Relaxed structures from a DFT study of these cases:
- an O vacancy with added 2 H near the interface of amorphous Al2O3 on bixbyite In2O3(001)
- an O vacancy near the interface of amorphous Al2O3 on bixbyite In2O3(001)

They can include metastable forms and reference structures, such as a clean host or a free molecule. Learned potentials proposed many of the starting structures, and made any amorphous part.

A periodic cell (Al44H2In48O137, charge +2), relaxed in r2SCAN:
231
Lattice="10.1571 0 0 0 10.1571 0 0 0 26.5713" pbc="T T T"
O 6.449 3.988 0.093
O 1.974 4.473 0.285
O 3.861 9.418 0.345
In 2.656 7.731 0.957
In 7.861 2.671 1.115
In 0.083 4.928 1.09
In 0.205 9.8 1.07
In 5.34 5.417 1.244
In 7.623 7.718 1.16
In 5.269 0.52 1.264
In 2.684 2.738 1.27
O 9.306 1.222 2.077
O 1.193 6.412 2.132
O 6.313 9.058 2.123
O 4.2 4.002 2.211
O 4.006 6.766 2.325
O 1.717 9.144 2.41
O 8.728 4.11 2.471
O 6.788 6.306 2.506
O 9.079 8.636 2.467
O 3.661 1.304 2.553
O 6.497 1.711 2.617
O 1.356 3.619 2.685
In 7.828 0.106 3.321
In 2.661 5.224 3.313
In 9.971 2.65 3.686
In 0.491 7.744 3.655
In 5.518 7.739 3.668
In 4.929 2.664 3.761
In 2.664 0.133 4
In 7.798 5.208 4.057
O 1.358 1.69 4.83
O 6.454 3.665 4.828
O 9.114 6.794 4.797
O 4.012 8.713 4.758
O 6.798 9.177 4.844
O 8.748 1.251 4.868
O 3.671 4.131 4.896
O 1.744 6.346 4.877
O 6.332 6.428 5.227
O 1.257 9.095 5.215
O 4.11 1.327 5.274
O 9.218 4.02 5.255
In 0.171 0.488 6.224
In 2.703 2.701 6.215
In 7.793 2.688 6.229
In 5.233 4.894 6.232
In 0.173 5.574 6.215
In 2.685 7.771 6.216
In 7.772 7.773 6.198
In 5.249 9.968 6.196
O 6.354 1.363 7.185
O 1.291 4.046 7.199
O 4.122 6.443 7.198
O 9.2 9.113 7.184
O 3.666 9.21 7.546
O 1.744 1.279 7.578
O 9.139 1.723 7.643
O 6.818 4.129 7.563
O 8.752 6.36 7.552
O 6.437 8.754 7.612
O 4.045 3.667 7.671
O 1.356 6.81 7.65
In 7.773 0.165 8.389
In 2.708 5.247 8.418
In 0.536 2.699 8.745
In 4.889 7.818 8.729
In 9.964 7.779 8.748
In 5.61 2.723 8.77
In 2.733 0.193 9.096
In 7.79 5.256 9.083
O 9.155 3.672 9.847
O 6.443 6.862 9.836
O 6.838 1.291 9.945
O 4.069 1.759 9.923
O 1.355 8.774 9.856
O 1.747 4.142 9.979
O 3.658 6.418 9.959
O 8.732 9.218 9.954
O 6.418 4.09 10.343
O 4.147 9.185 10.345
O 1.309 1.378 10.36
O 9.191 6.445 10.351
In 7.866 2.705 11.249
In 5.259 5.676 11.239
In 5.251 0.586 11.34
In 2.74 2.721 11.32
In 0.168 4.878 11.272
In 2.701 7.841 11.255
In 7.741 7.809 11.287
In 0.156 9.99 11.252
O 4.127 4.16 12.116
O 1.26 6.432 12.272
O 9.289 1.355 12.371
O 6.321 9.201 12.365
O 6.556 1.79 12.64
O 6.673 6.515 12.647
O 1.679 9.179 12.627
O 8.88 4.077 12.667
O 9.113 8.758 12.662
O 3.766 1.455 12.835
O 1.418 3.644 12.772
O 3.975 7.006 12.774
In 7.798 0.144 13.431
In 2.726 5.312 13.355
In 5.217 3.079 13.748
In 0.359 7.625 13.746
In 10.116 2.66 13.875
In 5.475 7.916 13.919
In 7.484 5.03 13.967
In 2.658 0.103 14.055
O 8.792 6.626 14.638
O 3.797 4.312 14.808
O 4.385 9.573 14.964
O 1.289 1.333 15.114
H 4.878 5.583 15.115
O 7.202 8.733 15.063
O 8.853 0.893 15.165
O 2.09 6.273 15.232
O 6.128 1.781 15.327
O 1.084 8.769 15.402
O 8.935 3.518 15.595
O 5.399 6.284 15.602
H 6.844 9.271 15.8
Al 7.78 2.11 15.897
Al 0.093 0.034 16.066
Al 4.926 0.691 16.092
Al 8.408 7.588 16.094
O 1.404 3.855 16.297
Al 2.929 4.906 16.272
Al 1.495 7.222 16.647
Al 9.941 4.628 16.672
O 3.624 1.676 16.774
Al 1.871 2.122 16.756
O 9.987 6.422 16.862
O 9.172 8.993 16.929
O 4.501 4.2 17.21
Al 5.744 5.454 17.173
O 5.953 10.043 17.269
O 7.139 7.465 17.384
O 0.658 0.99 17.506
O 7.482 4.977 17.509
O 7.558 2.021 17.631
O 2.651 6.061 17.673
O 1.376 8.393 18.041
Al 5.866 8.493 18.245
Al 4.015 2.915 18.377
Al 7.925 3.524 18.449
O 9.661 3.977 18.355
O 2.209 2.81 18.494
Al 9.823 8.435 18.485
Al 6.616 0.833 18.701
O 4.212 8.466 18.655
O 5.663 6.224 18.786
Al 7.552 6.369 18.79
Al 2.646 8.714 19.243
Al 0.804 0.833 19.298
O 4.959 1.616 19.319
Al 0.932 3.655 19.378
Al 3.097 5.909 19.424
O 9.049 7.169 19.422
O 6.892 9.327 19.462
O 6.649 3.697 19.599
O 4.046 4.262 19.721
O 9.738 9.728 19.685
O 2.421 0.25 19.766
O 7.658 1.381 20.132
O 0.227 2.25 20.217
O 1.617 5.033 20.157
Al 5.718 5.169 20.332
O 2.309 7.355 20.325
O 7.338 5.917 20.603
Al 8.187 9.856 20.705
Al 3.943 0.892 20.751
Al 6.461 2.51 20.942
O 4.343 6.199 21.071
Al 8.659 6.894 21.175
Al 3.754 4.024 21.516
Al 9.245 2.247 21.628
O 3.122 2.331 21.601
Al 1.623 6.137 21.655
O 5.538 1.183 21.763
O 5.51 3.952 21.815
O 7.864 8.367 21.812
O 3.736 9.461 21.765
O 9.985 6.09 22.024
O 9.093 0.536 22.099
O 7.759 3.042 22.052
Al 3.946 7.653 22.056
O 0.128 3.345 22.572
O 2.459 4.605 22.558
Al 1.803 2.778 22.845
O 2.395 7.28 22.847
O 1.447 0.913 22.957
Al 2.904 10.098 23.191
Al 6.855 3.986 23.267
Al 10.128 0.034 23.438
Al 9.919 4.905 23.433
O 5.178 7.687 23.396
Al 6.89 8.268 23.356
Al 5.672 1.075 23.508
O 0.094 8.516 23.938
O 6.133 5.394 24.028
O 6.863 9.967 24.017
O 4.059 0.875 24.136
O 6.127 2.621 24.209
O 8.377 4.608 24.163
O 7.938 7.332 24.394
O 0.856 5.801 24.54
Al 1.749 7.647 24.539
O 1.679 3.106 24.612
O 2.48 9.288 24.649
O 9.469 1.022 24.813
Al 4.804 6.3 24.812
O 4.116 4.51 25.195
Al 2.331 4.831 25.186
Al 7.446 5.783 25.244
Al 7.904 0.316 25.405
O 3.12 6.726 25.423
Al 9.43 7.738 25.389
Al 0.467 2.22 25.588
Al 5.212 3.182 25.631
Al 3.193 0.41 25.76
O 5.993 6.662 26.213
O 0.868 8.016 26.308
O 8.593 9.103 26.305
O 1.573 1.121 26.533
O 6.912 1.154 26.521
O 4.18 1.946 26.451
O 9.581 3.217 26.542
O 8.768 6.307 26.516

A periodic cell (Al44H2In48O137, charge +4), relaxed in r2SCAN:
231
Lattice="10.1571 0 0 0 10.1571 0 0 0 26.5713" pbc="T T T"
O 6.472 4.002 0.118
O 1.986 4.558 0.271
O 3.841 9.398 0.342
In 2.599 7.753 0.989
In 7.856 2.68 1.133
In 0.082 4.931 1.112
In 0.173 9.846 1.113
In 5.298 5.431 1.205
In 7.617 7.724 1.173
In 5.247 0.515 1.275
In 2.681 2.775 1.262
O 9.267 1.241 2.113
O 6.292 9.056 2.128
O 4.184 4.018 2.224
O 1.153 6.433 2.155
O 3.966 6.77 2.303
O 1.671 9.151 2.421
O 8.709 4.124 2.487
O 6.746 6.309 2.497
O 9.048 8.653 2.483
O 3.622 1.305 2.558
O 6.463 1.712 2.622
O 1.327 3.627 2.669
In 7.777 0.109 3.346
In 2.631 5.229 3.322
In 9.936 2.663 3.704
In 0.433 7.738 3.68
In 5.473 7.731 3.663
In 4.88 2.651 3.767
In 2.621 0.132 4.01
In 7.732 5.193 4.059
O 1.299 1.678 4.841
O 9.051 6.782 4.816
O 3.957 8.688 4.765
O 8.693 1.244 4.894
O 6.394 3.644 4.854
O 3.61 4.11 4.912
O 1.684 6.323 4.891
O 6.739 9.165 4.865
O 6.263 6.406 5.232
O 1.204 9.084 5.227
O 4.058 1.309 5.295
O 9.145 4.002 5.276
In 0.097 0.462 6.23
In 2.633 2.676 6.224
In 7.718 2.661 6.245
In 5.165 4.868 6.243
In 0.103 5.554 6.219
In 2.623 7.744 6.218
In 7.7 7.747 6.21
In 5.181 9.934 6.211
O 6.276 1.322 7.243
O 1.203 4.016 7.216
O 4.049 6.404 7.223
O 9.125 9.09 7.208
O 1.654 1.257 7.594
O 6.727 4.083 7.601
O 8.667 6.322 7.583
O 6.365 8.707 7.647
O 3.597 9.168 7.564
O 9.039 1.692 7.677
O 3.957 3.629 7.699
O 1.283 6.784 7.663
In 7.69 0.128 8.422
In 2.618 5.21 8.422
In 0.419 2.682 8.744
In 9.879 7.739 8.749
In 4.817 7.757 8.739
In 5.501 2.667 8.788
In 2.631 0.136 9.084
In 7.7 5.205 9.101
O 9.035 3.617 9.928
O 6.349 6.8 9.909
O 1.264 8.726 9.88
O 6.728 1.224 10.043
O 3.964 1.688 9.969
O 1.623 4.119 9.994
O 3.579 6.338 9.99
O 8.63 9.163 9.982
O 1.183 1.332 10.35
O 6.29 4.026 10.371
O 9.104 6.398 10.38
O 4.05 9.103 10.352
In 0.056 9.958 11.239
In 5.144 0.46 11.341
In 2.574 2.668 11.276
In 7.69 2.683 11.317
In 0.034 4.834 11.307
In 5.171 5.601 11.279
In 7.665 7.725 11.317
In 2.615 7.767 11.252
O 4.02 4.047 12.143
O 1.165 6.382 12.32
O 9.149 1.347 12.378
O 6.225 9.081 12.415
O 1.615 9.136 12.63
O 6.665 6.33 12.747
O 9.043 8.728 12.666
O 3.558 1.294 12.83
O 6.359 1.728 12.812
O 1.252 3.61 12.757
O 8.607 4.078 12.752
O 3.917 6.887 12.778
In 7.728 0.085 13.376
In 2.619 5.241 13.369
In 4.771 2.802 13.705
In 0.375 7.692 13.755
In 9.918 2.692 13.909
In 5.429 7.7 13.985
In 2.536 -0.001 14.155
In 7.684 5.232 14.274
O 3.624 4.137 14.804
O 8.883 6.887 14.803
O 1.167 1.395 15.114
O 7.072 8.848 15.101
O 4.255 9.357 15.056
O 8.675 1.001 15.183
O 6.25 2.94 15.347
O 2.027 6.271 15.275
O 1.059 8.877 15.422
O 9.051 3.938 15.453
O 5.992 6.103 15.46
H 6.662 9.478 15.743
H 5.614 3.326 16.018
Al 0.046 0.181 16.066
Al 7.348 1.737 16.099
Al 8.261 7.89 16.096
Al 2.986 4.915 16.265
O 1.47 3.881 16.382
Al 4.505 0.059 16.583
O 3.534 1.512 16.737
Al 10.071 4.69 16.665
Al 1.519 7.205 16.722
O 6.209 0.499 16.808
Al 1.871 2.16 16.752
O 9.193 9.129 16.986
Al 5.884 5.507 17.125
O 9.986 6.434 17.118
O 4.647 4.152 17.15
O 0.673 1.073 17.537
O 7.547 4.964 17.541
O 7.315 7.428 17.532
O 7.801 2.051 17.731
O 2.739 6.076 17.663
O 4.441 8.999 17.908
O 1.532 8.478 18.012
Al 4.084 2.971 18.44
O 2.272 2.897 18.535
Al 8.055 3.562 18.499
O 9.741 4.231 18.469
Al 8.434 6.282 18.471
Al 5.939 8.1 18.497
Al 10.002 8.678 18.519
Al 6.664 0.887 18.692
O 5.31 6.382 18.66
Al 2.949 8.979 18.939
O 5.007 1.601 19.235
Al 0.93 1.033 19.326
Al 3.448 6.018 19.39
O 6.82 9.36 19.355
Al 1.088 3.876 19.459
O 9.444 7.349 19.506
O 6.757 3.681 19.62
O 2.571 0.385 19.66
O 4.197 4.274 19.701
O 9.843 9.931 19.706
O 3.327 7.715 20.022
O 7.676 1.352 20.155
O 0.323 2.439 20.245
O 1.827 5.298 20.246
O 7.514 6.048 20.167
Al 5.919 5.18 20.275
Al 8.282 9.92 20.738
Al 4.037 1.004 20.798
Al 6.618 2.539 21.01
Al 8.726 6.947 21.105
O 4.514 6.042 21.194
O 3.232 2.451 21.588
Al 3.94 4.175 21.552
Al 9.416 2.303 21.712
O 7.884 8.394 21.74
O 5.621 1.255 21.775
O 5.697 3.961 21.811
Al 3.963 7.711 21.836
O 3.813 9.594 21.754
Al 1.593 5.907 21.978
O 9.904 5.979 22.011
O 9.186 0.584 22.111
O 7.92 3.094 22.095
O 0.279 3.395 22.647
O 2.361 7.363 22.605
O 2.638 4.587 22.692
O 1.522 0.956 22.924
Al 1.962 2.794 22.919
Al 2.97 10.122 23.183
Al 6.898 3.984 23.313
O 5.188 7.745 23.267
Al 6.899 8.293 23.323
Al 0.057 0.058 23.456
Al 5.704 1.084 23.525
Al 9.841 4.874 23.485
O 0.114 8.521 23.899
O 6.172 5.441 23.972
O 6.912 9.987 23.997
O 4.092 0.901 24.158
O 6.159 2.629 24.224
O 8.365 4.57 24.279
O 0.939 5.782 24.343
O 7.96 7.355 24.361
Al 1.766 7.668 24.463
O 2.486 9.305 24.608
O 1.782 3.077 24.681
Al 4.833 6.325 24.737
O 9.516 1.044 24.805
Al 2.412 4.849 25.163
O 3.135 6.701 25.217
O 4.196 4.516 25.262
Al 7.437 5.829 25.261
Al 7.936 0.346 25.402
Al 9.441 7.777 25.384
Al 0.505 2.23 25.614
Al 5.254 3.157 25.676
Al 3.189 0.411 25.771
O 5.989 6.688 26.176
O 0.913 7.955 26.233
O 8.635 9.137 26.311
O 6.912 1.168 26.509
O 4.183 1.939 26.475
O 8.773 6.345 26.504
O 1.574 1.103 26.557
O 9.611 3.215 26.567

A periodic cell (Al44H2In48O137, charge +2), relaxed in r2SCAN:
231
Lattice="10.1571 0 0 0 10.1571 0 0 0 26.5713" pbc="T T T"
O 6.517 4.059 0.104
O 1.98 4.54 0.283
O 3.89 9.485 0.343
In 2.685 7.788 0.947
In 7.888 2.714 1.104
In 0.092 4.979 1.075
In 7.607 7.771 1.134
In 0.218 9.848 1.058
In 5.3 0.59 1.239
In 2.713 2.8 1.232
In 5.351 5.447 1.246
O 9.319 1.259 2.084
O 1.2 6.457 2.135
O 6.315 9.115 2.126
O 4.21 4.049 2.222
O 4.009 6.807 2.328
O 1.722 9.184 2.405
O 3.669 1.352 2.539
O 8.743 4.154 2.473
O 6.792 6.358 2.516
O 9.075 8.679 2.461
O 6.51 1.763 2.614
O 1.376 3.648 2.678
In 7.826 0.141 3.306
In 2.655 5.265 3.295
In 0.477 7.78 3.634
In 5.512 7.782 3.648
In 4.918 2.693 3.748
In 9.972 2.694 3.663
In 2.657 0.174 3.973
In 7.787 5.245 4.041
O 1.339 1.72 4.82
O 6.433 3.704 4.821
O 9.099 6.832 4.796
O 3.999 8.745 4.75
O 6.783 9.219 4.848
O 8.732 1.29 4.859
O 3.649 4.162 4.896
O 1.726 6.371 4.874
O 6.309 6.464 5.228
O 1.241 9.128 5.201
O 4.089 1.36 5.273
O 9.197 4.05 5.253
In 0.139 0.514 6.192
In 2.671 2.73 6.193
In 7.763 2.716 6.201
In 5.204 4.928 6.21
In 0.148 5.609 6.192
In 2.662 7.798 6.188
In 7.741 7.803 6.183
In 5.218 9.986 6.182
O 6.319 1.384 7.178
O 1.25 4.074 7.194
O 4.09 6.464 7.196
O 9.168 9.146 7.164
O 8.716 6.387 7.549
O 3.629 9.227 7.535
O 1.694 1.31 7.567
O 9.088 1.751 7.632
O 6.778 4.146 7.553
O 1.327 6.842 7.639
O 6.4 8.77 7.625
O 4 3.693 7.662
In 7.734 0.194 8.367
In 2.665 5.27 8.396
In 0.469 2.732 8.715
In 5.551 2.736 8.731
In 4.844 7.82 8.723
In 9.933 7.812 8.716
In 2.652 0.187 9.063
In 7.745 5.272 9.06
O 6.771 1.313 9.943
O 3.987 1.77 9.901
O 9.094 3.692 9.861
O 6.383 6.848 9.854
O 1.299 8.787 9.87
O 8.7 9.254 9.92
O 1.687 4.166 9.969
O 3.603 6.401 9.963
O 1.214 1.396 10.333
O 6.341 4.095 10.309
O 9.164 6.468 10.328
O 4.063 9.175 10.315
In 7.755 2.741 11.246
In 5.205 5.624 11.245
In 7.715 7.83 11.218
In 5.169 0.583 11.25
In 2.627 2.713 11.281
In 0.123 4.91 11.252
In 2.642 7.841 11.257
In 0.096 10.027 11.26
O 4.083 4.053 12.163
O 6.284 9.22 12.18
O 1.189 6.453 12.344
O 9.158 1.41 12.375
O 8.728 4.146 12.621
O 9.058 8.796 12.619
O 1.646 9.208 12.639
O 6.399 1.883 12.675
O 6.74 6.459 12.662
O 3.999 6.896 12.682
O 3.547 1.285 12.794
O 1.341 3.674 12.757
In 7.691 0.165 13.393
In 2.682 5.298 13.367
In 5.47 7.955 13.742
In 4.774 2.672 13.775
In 0.375 7.801 13.767
In 9.989 2.74 13.9
In 7.972 5.421 14.055
In 2.5 0.069 14.273
O 3.944 4.337 14.782
H 5.252 5.317 14.763
O 8.89 7.051 14.878
O 6.936 8.978 14.869
O 4.156 9.097 14.939
O 1.01 1.411 15.084
O 8.656 1.037 15.225
O 5.743 1.357 15.228
O 6.062 5.697 15.221
O 9.239 4.152 15.319
O 2.19 6.266 15.251
H 6.879 3.415 15.422
O 1.074 8.902 15.435
Al 7.262 1.831 15.893
Al 7.986 8.138 15.966
Al 10.141 0.143 16.119
Al 4.746 0.159 16.084
O 3.299 1.159 16.228
O 1.585 3.84 16.322
Al 3.058 4.89 16.286
Al 6.17 4.487 16.527
Al 1.88 2.077 16.738
Al 0.014 4.712 16.724
Al 1.669 7.223 16.696
O 9.114 9.057 16.973
O 4.642 3.949 17.131
O 0.101 6.439 17.169
O 7.014 7.479 17.262
O 0.62 1.051 17.55
O 7.596 4.794 17.481
O 5.614 9.869 17.526
O 7.298 2.024 17.609
O 2.862 6.047 17.647
O 1.469 8.452 18.013
O 9.811 3.858 18.322
O 2.418 2.775 18.445
Al 7.648 6.303 18.408
Al 9.882 8.151 18.407
Al 4.141 3.133 18.614
Al 8.081 3.338 18.565
Al 5.855 8.239 18.551
Al 6.479 0.765 18.75
O 4.143 7.971 18.934
Al 0.768 0.706 19.308
Al 2.613 8.697 19.35
O 4.972 1.727 19.363
Al 1.113 3.58 19.4
Al 3.342 6.175 19.423
O 6.228 6.548 19.356
O 8.925 6.963 19.453
O 6.842 9.352 19.564
O 9.758 9.535 19.629
O 6.918 3.871 19.738
O 4.293 4.523 19.666
O 2.462 0.252 19.753
O 7.706 1.435 20.013
O 0.304 2.189 20.204
O 1.891 4.894 20.247
O 2.121 7.318 20.306
Al 5.966 5.309 20.605
Al 8.244 9.825 20.675
Al 3.949 0.983 20.799
Al 6.526 2.557 20.965
O 4.323 6.264 21.194
Al 8.594 6.789 21.283
O 3.126 2.471 21.503
Al 3.739 4.224 21.45
O 5.569 1.212 21.738
Al 9.334 2.267 21.656
O 7.338 5.671 21.718
Al 1.684 6.165 21.666
O 5.484 3.938 21.806
O 7.906 8.373 21.799
O 3.754 9.494 21.767
O 9.186 0.53 22.027
O 10.075 6.114 22.012
O 7.81 2.95 22.116
Al 4.018 7.715 22.198
O 0.203 3.406 22.542
O 2.539 4.677 22.689
Al 1.88 2.861 22.85
O 1.51 0.976 22.931
O 2.428 7.355 22.866
Al 6.966 4.235 23.109
Al 2.946 10.145 23.207
Al 0.032 0.068 23.415
Al 9.976 4.967 23.432
Al 6.963 8.299 23.36
Al 5.749 1.182 23.496
O 5.24 7.75 23.487
O 0.128 8.562 23.947
O 6.926 10.027 23.984
O 4.119 0.927 24.113
O 6.185 2.736 24.159
O 8.449 4.671 24.181
O 6.143 5.407 24.159
O 7.972 7.37 24.436
O 1.713 3.152 24.622
O 0.889 5.875 24.565
Al 1.773 7.708 24.551
O 2.501 9.362 24.663
O 9.52 1.069 24.776
Al 4.853 6.371 24.894
Al 2.362 4.888 25.177
O 4.142 4.601 25.319
Al 7.499 5.792 25.282
Al 7.949 0.371 25.378
O 3.156 6.82 25.448
Al 9.463 7.779 25.4
Al 0.497 2.264 25.579
Al 5.297 3.28 25.58
Al 3.242 0.487 25.754
O 6.04 6.752 26.286
O 0.893 8.079 26.321
O 8.628 9.162 26.303
O 4.24 2.022 26.427
O 1.611 1.179 26.534
O 6.957 1.198 26.507
O 8.807 6.351 26.548
O 9.614 3.244 26.551

A periodic cell (Al44H2In48O137, charge +2), relaxed in r2SCAN:
231
Lattice="10.1571 0 0 0 10.1571 0 0 0 26.5713" pbc="T T T"
O 6.442 3.993 0.095
O 1.984 4.52 0.263
O 3.844 9.395 0.335
In 2.607 7.744 0.969
In 7.851 2.679 1.121
In 0.084 4.925 1.095
In 0.181 9.818 1.084
In 5.306 5.437 1.206
In 7.626 7.722 1.171
In 5.249 0.515 1.269
In 2.682 2.761 1.257
O 9.286 1.234 2.088
O 1.166 6.426 2.136
O 6.304 9.059 2.12
O 4.191 4.016 2.204
O 3.979 6.777 2.3
O 1.692 9.155 2.408
O 3.641 1.313 2.548
O 8.717 4.123 2.47
O 6.76 6.308 2.488
O 9.066 8.648 2.47
O 6.477 1.716 2.616
O 1.34 3.632 2.662
In 7.809 0.12 3.337
In 2.649 5.233 3.318
In 9.961 2.664 3.697
In 5.503 7.743 3.669
In 0.472 7.753 3.672
In 4.914 2.675 3.762
In 2.652 0.145 4.007
In 7.777 5.215 4.057
O 1.347 1.703 4.83
O 6.44 3.668 4.837
O 9.092 6.804 4.801
O 3.996 8.719 4.75
O 6.781 9.182 4.849
O 8.735 1.263 4.876
O 3.659 4.136 4.894
O 1.727 6.354 4.875
O 6.318 6.433 5.222
O 1.243 9.107 5.214
O 4.103 1.333 5.274
O 9.2 4.031 5.255
In 0.157 0.496 6.237
In 2.696 2.705 6.229
In 7.777 2.698 6.247
In 5.223 4.898 6.245
In 0.153 5.584 6.227
In 2.673 7.779 6.22
In 7.757 7.78 6.218
In 5.239 9.98 6.212
O 6.343 1.372 7.218
O 1.276 4.052 7.19
O 4.111 6.452 7.191
O 9.186 9.123 7.199
O 3.655 9.214 7.544
O 1.732 1.283 7.579
O 6.808 4.139 7.585
O 8.736 6.364 7.567
O 1.339 6.822 7.649
O 6.426 8.765 7.623
O 9.123 1.734 7.65
O 4.04 3.673 7.677
In 7.762 0.179 8.422
In 2.696 5.257 8.417
In 4.878 7.82 8.74
In 0.515 2.713 8.75
In 5.609 2.74 8.81
In 9.952 7.787 8.773
In 2.723 0.188 9.104
In 7.78 5.259 9.118
O 6.434 6.871 9.849
O 4.071 1.747 9.92
O 9.135 3.665 9.884
O 1.345 8.777 9.877
O 6.842 1.306 10.005
O 1.721 4.153 9.956
O 3.65 6.422 9.95
O 8.723 9.235 9.976
O 1.296 1.379 10.342
O 6.415 4.094 10.391
O 9.177 6.454 10.368
O 4.142 9.182 10.352
In 2.721 2.725 11.28
In 7.872 2.71 11.339
In 0.151 4.878 11.29
In 5.248 5.704 11.27
In 2.698 7.827 11.269
In 7.718 7.834 11.312
In 0.154 10.02 11.281
In 5.263 0.571 11.369
O 4.081 4.176 12.08
O 1.252 6.423 12.291
O 9.319 1.385 12.447
O 6.296 9.199 12.432
O 1.694 9.18 12.638
O 1.394 3.63 12.713
O 8.882 4.1 12.732
O 6.671 6.55 12.669
O 9.127 8.766 12.667
O 3.78 1.468 12.784
O 6.562 1.787 12.763
O 3.97 6.961 12.77
In 2.688 5.252 13.378
In 7.831 0.135 13.45
In 5.15 3.143 13.689
In 0.384 7.648 13.746
In 2.712 0.144 14.005
In 0.013 2.772 14.02
In 7.461 5.051 13.985
In 5.429 7.823 14.027
O 8.82 6.635 14.666
O 3.619 4.086 14.837
O 4.322 9.512 15.032
O 1.309 1.25 15.09
O 7.239 8.755 15.071
O 8.82 0.981 15.232
O 2.237 6.359 15.207
O 6.046 2.236 15.518
O 1.035 8.735 15.452
O 8.648 3.712 15.614
O 5.088 6.406 15.803
H 6.901 9.363 15.769
Al 7.774 2.203 15.965
O 1.012 3.696 15.955
Al 0.112 0.07 16.075
H 5.568 2.836 16.138
Al 3.565 5.36 16.084
Al 8.473 7.644 16.092
Al 4.505 0.16 16.59
Al 9.856 4.686 16.61
Al 1.536 7.189 16.633
Al 1.839 2.252 16.657
O 3.58 1.638 16.862
O 10.024 6.466 16.875
O 9.181 9.048 16.987
O 6.19 0.019 17.157
O 4.8 4.194 17.179
Al 5.863 5.638 17.187
O 7.159 7.487 17.374
O 0.711 1.044 17.501
O 7.529 5.125 17.65
O 2.81 6.082 17.626
O 7.648 2.124 17.702
O 4.2 8.997 17.853
O 1.423 8.343 18.081
Al 5.945 8.595 18.114
Al 4.045 2.981 18.305
O 2.224 3.095 18.315
O 9.709 4.107 18.362
Al 7.992 3.639 18.492
Al 9.879 8.473 18.507
Al 6.687 0.921 18.683
O 5.579 6.402 18.846
Al 7.553 6.498 18.876
Al 2.832 8.915 18.949
Al 0.833 0.913 19.277
O 5.012 1.655 19.283
Al 1.005 3.839 19.34
Al 3.3 5.962 19.376
O 9.069 7.252 19.488
O 6.829 9.367 19.456
O 2.505 0.362 19.651
O 6.737 3.745 19.665
O 4.109 4.264 19.686
O 9.781 9.793 19.681
O 3.23 7.648 20.043
O 7.714 1.392 20.149
O 0.326 2.374 20.188
O 1.704 5.277 20.174
Al 5.761 5.152 20.381
O 7.311 6.011 20.639
Al 8.216 9.877 20.708
Al 3.989 0.974 20.759
Al 6.525 2.519 20.967
Al 8.668 6.922 21.236
O 4.335 5.961 21.28
Al 3.819 4.108 21.542
Al 9.303 2.268 21.593
O 3.158 2.389 21.59
O 3.755 9.558 21.741
O 5.59 1.192 21.76
O 5.566 3.88 21.833
Al 3.894 7.675 21.823
O 7.883 8.414 21.816
Al 1.56 5.899 21.886
O 9.909 5.971 22.047
O 9.147 0.561 22.076
O 7.828 3.057 22.076
O 0.167 3.323 22.603
O 2.483 4.537 22.644
O 2.295 7.328 22.62
O 1.474 0.911 22.948
Al 1.847 2.743 22.874
Al 2.936 10.1 23.173
Al 6.853 3.956 23.282
O 5.139 7.714 23.266
Al 6.85 8.274 23.33
Al 10.146 0.041 23.429
Al 5.673 1.067 23.506
Al 9.837 4.818 23.49
O 0.084 8.51 23.906
O 6.139 5.411 23.961
O 6.857 9.962 24.02
O 4.059 0.885 24.145
O 6.139 2.599 24.226
O 8.333 4.548 24.255
O 0.862 5.764 24.434
O 7.923 7.33 24.359
Al 1.733 7.645 24.452
O 1.699 3.07 24.642
O 2.49 9.264 24.605
Al 4.793 6.3 24.705
O 9.472 1.014 24.805
Al 2.356 4.824 25.147
O 4.139 4.483 25.183
Al 7.406 5.798 25.242
O 3.098 6.679 25.229
Al 7.899 0.319 25.402
Al 9.414 7.743 25.372
Al 0.468 2.2 25.598
Al 5.217 3.158 25.645
Al 3.181 0.391 25.752
O 5.949 6.663 26.153
O 0.879 7.976 26.254
O 8.6 9.106 26.299
O 1.564 1.089 26.532
O 6.909 1.152 26.526
O 4.17 1.93 26.459
O 8.746 6.321 26.499
O 9.596 3.205 26.554
